Relaxed structures from a DFT study of SiBr3CH3 adsorbed on Si-terminated Mo3Si(110)

They can include metastable forms and reference structures, such as a clean host or a free molecule. Learned potentials proposed many of the starting structures, and made any amorphous part.

A slab (Br3CH3Mo48Si25), relaxed in rev-vdW-DF2 with the first 32 atoms held:
80
Lattice="11.9807 0 0 -3.9936 11.2955 0 0 0 25" pbc="T T F"
Si 5.99 0 6
Si 9.984 1.412 6
Si 1.997 2.824 6
Si 5.99 4.236 6
Si -1.997 5.648 6
Si 1.997 7.06 6
Si 5.99 8.472 6
Si -1.997 9.884 6
Mo 0.499 0.706 6.865
Mo 3.494 0.706 6.865
Mo -0.499 3.53 6.865
Mo 8.486 3.53 6.865
Mo 4.493 6.354 6.865
Mo 7.488 6.354 6.865
Mo 0.499 9.178 6.865
Mo 3.494 9.178 6.865
Mo 7.987 0.706 7.729
Mo 5.99 2.118 7.729
Mo 3.994 3.53 7.729
Mo 1.997 4.942 7.729
Mo 0 6.354 7.729
Mo -1.997 7.766 7.729
Mo 7.987 9.178 7.729
Mo 5.99 10.589 7.729
Mo 1.498 2.118 8.594
Mo 10.483 2.118 8.594
Mo 6.489 4.942 8.594
Mo 9.485 4.942 8.594
Mo 2.496 7.766 8.594
Mo 5.491 7.766 8.594
Mo -1.498 10.589 8.594
Mo 1.498 10.589 8.594
Si 0.006 0.014 9.436
Si 3.988 1.399 9.436
Si 7.995 2.831 9.449
Si -0.009 4.225 9.433
Si 4.004 5.659 9.438
Si 7.977 7.048 9.435
Si 0.01 8.483 9.434
Si 3.983 9.874 9.449
Mo 9.414 0.624 10.315
Mo 6.558 0.789 10.321
Mo 5.445 3.44 10.317
Mo 2.555 3.617 10.317
Mo 1.438 6.271 10.32
Mo -1.438 6.437 10.32
Mo -2.556 9.089 10.316
Mo 6.54 9.265 10.312
Mo 1.996 0.705 11.155
Mo 0.004 2.122 11.152
Mo 9.983 3.533 11.163
Mo 7.991 4.945 11.162
Mo 5.991 6.355 11.156
Mo 3.991 7.764 11.166
Mo 1.997 9.176 11.165
Mo -0.005 10.583 11.152
Mo 4.43 2.045 12.085
Mo 0.45 4.874 12.1
Mo 3.531 5.007 12.107
Mo 8.448 7.699 12.107
Mo -0.451 7.832 12.1
Mo 7.545 10.655 12.087
Mo 7.548 2.196 12.179
Mo 4.439 10.518 12.158
Si 6.012 0.079 12.664
Si 9.962 1.334 12.65
Si 2.036 2.885 12.689
Si 5.925 4.184 12.672
Si -1.952 5.708 12.694
Si 1.95 6.997 12.695
Si 6.054 8.53 12.671
Si -2.04 9.819 12.686
Br 7.639 2.542 15.127
Br 4.128 10.186 15.226
Br 10.865 1.12 16.117
Si 8.667 0.84 16.206
H 6.976 0.668 17.98
C 8.066 0.812 17.961
H 8.315 1.763 18.452
H 4.556 11.284 18.505

A slab (Br3CH3Mo48Si25), relaxed in rev-vdW-DF2 with the first 32 atoms held:
80
Lattice="11.9807 0 0 -3.9936 11.2955 0 0 0 25" pbc="T T F"
Si 5.99 0 6
Si 9.984 1.412 6
Si 1.997 2.824 6
Si 5.99 4.236 6
Si -1.997 5.648 6
Si 1.997 7.06 6
Si 5.99 8.472 6
Si -1.997 9.884 6
Mo 0.499 0.706 6.865
Mo 3.494 0.706 6.865
Mo -0.499 3.53 6.865
Mo 8.486 3.53 6.865
Mo 4.493 6.354 6.865
Mo 7.488 6.354 6.865
Mo 0.499 9.178 6.865
Mo 3.494 9.178 6.865
Mo 7.987 0.706 7.729
Mo 5.99 2.118 7.729
Mo 3.994 3.53 7.729
Mo 1.997 4.942 7.729
Mo 0 6.354 7.729
Mo -1.997 7.766 7.729
Mo 7.987 9.178 7.729
Mo 5.99 10.589 7.729
Mo 1.498 2.118 8.594
Mo 10.483 2.118 8.594
Mo 6.489 4.942 8.594
Mo 9.485 4.942 8.594
Mo 2.496 7.766 8.594
Mo 5.491 7.766 8.594
Mo -1.498 10.589 8.594
Mo 1.498 10.589 8.594
Si 0.005 0.012 9.449
Si 3.986 1.398 9.437
Si 7.998 2.833 9.436
Si -0.007 4.223 9.433
Si 4.001 5.66 9.433
Si 7.976 7.049 9.436
Si 0.007 8.485 9.436
Si 3.99 9.874 9.45
Mo 9.431 0.613 10.321
Mo 6.559 0.779 10.316
Mo 5.428 3.444 10.316
Mo 2.554 3.613 10.319
Mo 1.439 6.27 10.319
Mo -1.435 6.44 10.316
Mo -2.564 9.103 10.312
Mo 6.543 9.273 10.317
Mo 1.998 0.709 11.166
Mo 0.001 2.118 11.165
Mo 9.988 3.537 11.152
Mo 7.987 4.941 11.154
Mo 5.986 6.346 11.151
Mo 3.989 7.765 11.162
Mo 1.994 9.172 11.162
Mo -0.001 10.589 11.156
Mo 4.444 2.062 12.107
Mo 7.535 2.201 12.085
Mo 0.451 4.874 12.099
Mo 3.541 5.01 12.099
Mo 8.444 7.687 12.084
Mo -0.45 7.823 12.108
Mo 4.438 10.506 12.181
Mo 7.544 10.674 12.167
Si 6.058 8.52 12.648
Si 6.019 0.078 12.672
Si 9.915 1.367 12.662
Si 2.04 2.888 12.694
Si 5.945 4.176 12.688
Si -1.952 5.709 12.687
Si 1.954 6.997 12.694
Si -2.029 9.803 12.67
Br 4.169 10.313 15.131
Br 7.776 11.1 15.175
H 6.726 7.733 15.288
Si 6.134 9.942 16.201
C 6.555 8.141 16.295
H 5.727 7.595 16.771
H 7.468 8.016 16.896
Br 5.904 10.806 18.233

A slab (Br3CH3Mo48Si25), relaxed in rev-vdW-DF2 with the first 32 atoms held:
80
Lattice="11.9807 0 0 -3.9936 11.2955 0 0 0 25" pbc="T T F"
Si 5.99 0 6
Si 9.984 1.412 6
Si 1.997 2.824 6
Si 5.99 4.236 6
Si -1.997 5.648 6
Si 1.997 7.06 6
Si 5.99 8.472 6
Si -1.997 9.884 6
Mo 0.499 0.706 6.865
Mo 3.494 0.706 6.865
Mo -0.499 3.53 6.865
Mo 8.486 3.53 6.865
Mo 4.493 6.354 6.865
Mo 7.488 6.354 6.865
Mo 0.499 9.178 6.865
Mo 3.494 9.178 6.865
Mo 7.987 0.706 7.729
Mo 5.99 2.118 7.729
Mo 3.994 3.53 7.729
Mo 1.997 4.942 7.729
Mo 0 6.354 7.729
Mo -1.997 7.766 7.729
Mo 7.987 9.178 7.729
Mo 5.99 10.589 7.729
Mo 1.498 2.118 8.594
Mo 10.483 2.118 8.594
Mo 6.489 4.942 8.594
Mo 9.485 4.942 8.594
Mo 2.496 7.766 8.594
Mo 5.491 7.766 8.594
Mo -1.498 10.589 8.594
Mo 1.498 10.589 8.594
Si 0.01 0.01 9.438
Si 3.984 1.398 9.435
Si 7.997 2.838 9.436
Si -0.013 4.223 9.438
Si 4 5.66 9.438
Si 7.979 7.043 9.438
Si 0.004 8.477 9.446
Si 3.984 9.87 9.435
Mo 9.424 0.619 10.317
Mo 6.549 0.791 10.311
Mo 5.43 3.444 10.317
Mo 2.555 3.615 10.318
Mo 1.429 6.277 10.315
Mo -1.434 6.444 10.332
Mo -2.545 9.087 10.315
Mo 6.55 9.262 10.318
Mo 1.997 0.705 11.157
Mo -0.002 2.111 11.16
Mo 9.981 3.525 11.16
Mo 7.984 4.938 11.16
Mo 5.985 6.349 11.16
Mo 3.993 7.765 11.157
Mo 1.993 9.176 11.161
Mo 0 10.585 11.161
Mo 4.448 2.051 12.104
Mo 7.533 2.181 12.099
Mo 0.447 4.864 12.086
Mo 3.541 4.999 12.109
Mo 8.43 7.691 12.086
Mo 4.444 10.525 12.104
Mo 7.527 10.652 12.109
Mo -0.443 7.845 12.195
Si 6.034 0.062 12.672
Si 9.936 1.346 12.69
Si 2.04 2.882 12.687
Si 5.944 4.168 12.69
Si -1.955 5.707 12.688
Si 1.967 6.982 12.672
Si 6.03 8.531 12.688
Si -2.06 9.83 12.672
Br -0.461 7.819 15.213
Br 3.834 0.109 15.777
Br 2.818 9.299 15.777
Si 0.673 9.423 16.341
C 0.451 9.108 18.157
H 0.852 8.118 18.415
H -0.616 9.147 18.415
H 0.989 9.876 18.731

A slab (Br3CH3Mo48Si25), relaxed in rev-vdW-DF2 with the first 32 atoms held:
80
Lattice="11.9807 0 0 -3.9936 11.2955 0 0 0 25" pbc="T T F"
Si 5.99 0 6
Si 9.984 1.412 6
Si 1.997 2.824 6
Si 5.99 4.236 6
Si -1.997 5.648 6
Si 1.997 7.06 6
Si 5.99 8.472 6
Si -1.997 9.884 6
Mo 0.499 0.706 6.865
Mo 3.494 0.706 6.865
Mo -0.499 3.53 6.865
Mo 8.486 3.53 6.865
Mo 4.493 6.354 6.865
Mo 7.488 6.354 6.865
Mo 0.499 9.178 6.865
Mo 3.494 9.178 6.865
Mo 7.987 0.706 7.729
Mo 5.99 2.118 7.729
Mo 3.994 3.53 7.729
Mo 1.997 4.942 7.729
Mo 0 6.354 7.729
Mo -1.997 7.766 7.729
Mo 7.987 9.178 7.729
Mo 5.99 10.589 7.729
Mo 1.498 2.118 8.594
Mo 10.483 2.118 8.594
Mo 6.489 4.942 8.594
Mo 9.485 4.942 8.594
Mo 2.496 7.766 8.594
Mo 5.491 7.766 8.594
Mo -1.498 10.589 8.594
Mo 1.498 10.589 8.594
Si 0.008 0.017 9.438
Si 3.987 1.4 9.438
Si 8 2.837 9.438
Si -0.01 4.222 9.436
Si 4.004 5.662 9.435
Si 7.978 7.05 9.438
Si 0.01 8.486 9.435
Si 3.99 9.879 9.446
Mo 9.421 0.616 10.332
Mo 6.559 0.783 10.315
Mo 5.432 3.445 10.318
Mo 2.557 3.616 10.317
Mo 1.438 6.269 10.311
Mo -1.437 6.44 10.317
Mo -2.556 9.093 10.318
Mo 6.539 9.268 10.315
Mo 2.002 0.711 11.16
Mo 0.003 2.122 11.16
Mo 9.987 3.534 11.16
Mo 7.99 4.949 11.16
Mo 5.99 6.355 11.157
Mo 3.994 7.77 11.161
Mo 2.001 9.179 11.161
Mo 0.001 10.59 11.157
Mo 4.447 2.061 12.11
Mo 7.54 2.196 12.085
Mo 0.454 4.878 12.099
Mo 3.539 5.009 12.104
Mo 8.448 7.703 12.109
Mo -0.451 7.83 12.104
Mo 7.544 10.665 12.085
Mo 4.437 10.511 12.194
Si 6.02 0.077 12.672
Si 9.942 1.353 12.688
Si 2.043 2.891 12.69
Si 5.947 4.178 12.688
Si -1.949 5.714 12.69
Si 1.953 6.998 12.672
Si 6.053 8.525 12.673
Si -2.036 9.824 12.688
Br 4.455 10.536 15.213
Br 4.148 6.951 15.785
Br 1.172 9.058 15.778
Si 3.317 8.934 16.343
C 3.539 9.253 18.158
H 4.605 9.209 18.418
H 3.142 10.246 18.415
H 2.996 8.489 18.733

A slab (Br3CH3Mo48Si25), relaxed in rev-vdW-DF2 with the first 32 atoms held:
80
Lattice="11.9807 0 0 -3.9936 11.2955 0 0 0 25" pbc="T T F"
Si 5.99 0 6
Si 9.984 1.412 6
Si 1.997 2.824 6
Si 5.99 4.236 6
Si -1.997 5.648 6
Si 1.997 7.06 6
Si 5.99 8.472 6
Si -1.997 9.884 6
Mo 0.499 0.706 6.865
Mo 3.494 0.706 6.865
Mo -0.499 3.53 6.865
Mo 8.486 3.53 6.865
Mo 4.493 6.354 6.865
Mo 7.488 6.354 6.865
Mo 0.499 9.178 6.865
Mo 3.494 9.178 6.865
Mo 7.987 0.706 7.729
Mo 5.99 2.118 7.729
Mo 3.994 3.53 7.729
Mo 1.997 4.942 7.729
Mo 0 6.354 7.729
Mo -1.997 7.766 7.729
Mo 7.987 9.178 7.729
Mo 5.99 10.589 7.729
Mo 1.498 2.118 8.594
Mo 10.483 2.118 8.594
Mo 6.489 4.942 8.594
Mo 9.485 4.942 8.594
Mo 2.496 7.766 8.594
Mo 5.491 7.766 8.594
Mo -1.498 10.589 8.594
Mo 1.498 10.589 8.594
Si 0.01 0.01 9.438
Si 3.984 1.398 9.435
Si 7.997 2.838 9.436
Si -0.013 4.223 9.438
Si 4 5.66 9.438
Si 7.979 7.043 9.438
Si 0.004 8.477 9.446
Si 3.984 9.87 9.435
Mo 9.424 0.619 10.317
Mo 6.549 0.79 10.311
Mo 5.43 3.444 10.317
Mo 2.556 3.614 10.318
Mo 1.429 6.277 10.314
Mo -1.434 6.444 10.332
Mo -2.545 9.087 10.315
Mo 6.55 9.262 10.318
Mo 1.997 0.705 11.158
Mo -0.002 2.111 11.16
Mo 9.981 3.525 11.16
Mo 7.984 4.938 11.16
Mo 5.985 6.349 11.16
Mo 3.993 7.765 11.157
Mo 1.993 9.176 11.16
Mo 0 10.585 11.161
Mo 4.448 2.051 12.104
Mo 7.533 2.181 12.099
Mo 0.447 4.863 12.085
Mo 3.541 4.999 12.109
Mo 8.43 7.691 12.086
Mo 4.444 10.525 12.104
Mo 7.527 10.652 12.109
Mo -0.443 7.845 12.194
Si 6.034 0.062 12.672
Si 9.936 1.345 12.69
Si 2.04 2.881 12.688
Si 5.944 4.168 12.69
Si -1.955 5.707 12.689
Si 1.967 6.982 12.672
Si 6.03 8.531 12.688
Si -2.059 9.829 12.673
Br -0.453 7.82 15.217
Br 2.857 9.249 15.749
Br 3.902 0.098 15.808
Si 0.721 9.396 16.343
C 0.523 9.068 18.159
H 0.908 8.068 18.401
H -0.538 9.127 18.438
H 1.088 9.818 18.73

A slab (Br3CH3Mo48Si25), relaxed in rev-vdW-DF2 with the first 32 atoms held:
80
Lattice="11.9807 0 0 -3.9936 11.2955 0 0 0 25" pbc="T T F"
Si 5.99 0 6
Si 9.984 1.412 6
Si 1.997 2.824 6
Si 5.99 4.236 6
Si -1.997 5.648 6
Si 1.997 7.06 6
Si 5.99 8.472 6
Si -1.997 9.884 6
Mo 0.499 0.706 6.865
Mo 3.494 0.706 6.865
Mo -0.499 3.53 6.865
Mo 8.486 3.53 6.865
Mo 4.493 6.354 6.865
Mo 7.488 6.354 6.865
Mo 0.499 9.178 6.865
Mo 3.494 9.178 6.865
Mo 7.987 0.706 7.729
Mo 5.99 2.118 7.729
Mo 3.994 3.53 7.729
Mo 1.997 4.942 7.729
Mo 0 6.354 7.729
Mo -1.997 7.766 7.729
Mo 7.987 9.178 7.729
Mo 5.99 10.589 7.729
Mo 1.498 2.118 8.594
Mo 10.483 2.118 8.594
Mo 6.489 4.942 8.594
Mo 9.485 4.942 8.594
Mo 2.496 7.766 8.594
Mo 5.491 7.766 8.594
Mo -1.498 10.589 8.594
Mo 1.498 10.589 8.594
Si 11.974 0.009 9.446
Si 3.99 1.398 9.433
Si 7.998 2.82 9.446
Si -0.008 4.225 9.433
Si 4.003 5.66 9.435
Si 7.975 7.051 9.433
Si 0.008 8.484 9.435
Si 3.995 9.886 9.453
Mo 6.566 0.777 10.313
Mo 5.447 3.432 10.309
Mo 2.552 3.617 10.314
Mo 1.44 6.272 10.316
Mo -1.434 6.435 10.314
Mo -2.573 9.103 10.309
Mo 6.531 9.273 10.313
Mo 9.428 0.625 10.363
Mo 2 0.706 11.145
Mo 7.987 4.944 11.145
Mo 5.984 6.354 11.144
Mo 0.002 10.583 11.144
Mo 0.01 2.126 11.154
Mo 9.988 3.541 11.154
Mo 3.989 7.762 11.167
Mo 1.995 9.172 11.167
Mo 4.428 2.041 12.077
Mo 0.454 4.877 12.102
Mo 3.524 5 12.108
Mo 8.436 7.679 12.077
Mo -0.454 7.813 12.108
Mo 7.554 2.289 12.163
Mo 4.395 10.451 12.197
Mo 7.627 10.709 12.163
Si 6.016 0.101 12.661
Si 9.982 1.409 12.729
Si 2.039 2.88 12.689
Si 5.907 4.2 12.663
Si -1.958 5.707 12.689
Si 1.951 6.995 12.693
Si 6.077 8.53 12.661
Si -2.003 9.793 12.663
Br 7.735 2.611 14.836
Br 7.871 10.988 14.835
Br 4.351 10.389 15.028
Si 9.702 1.014 15.063
C 10.03 1.468 16.862
H 10.678 2.359 16.877
H 10.548 0.65 17.378
H 9.092 1.709 17.379
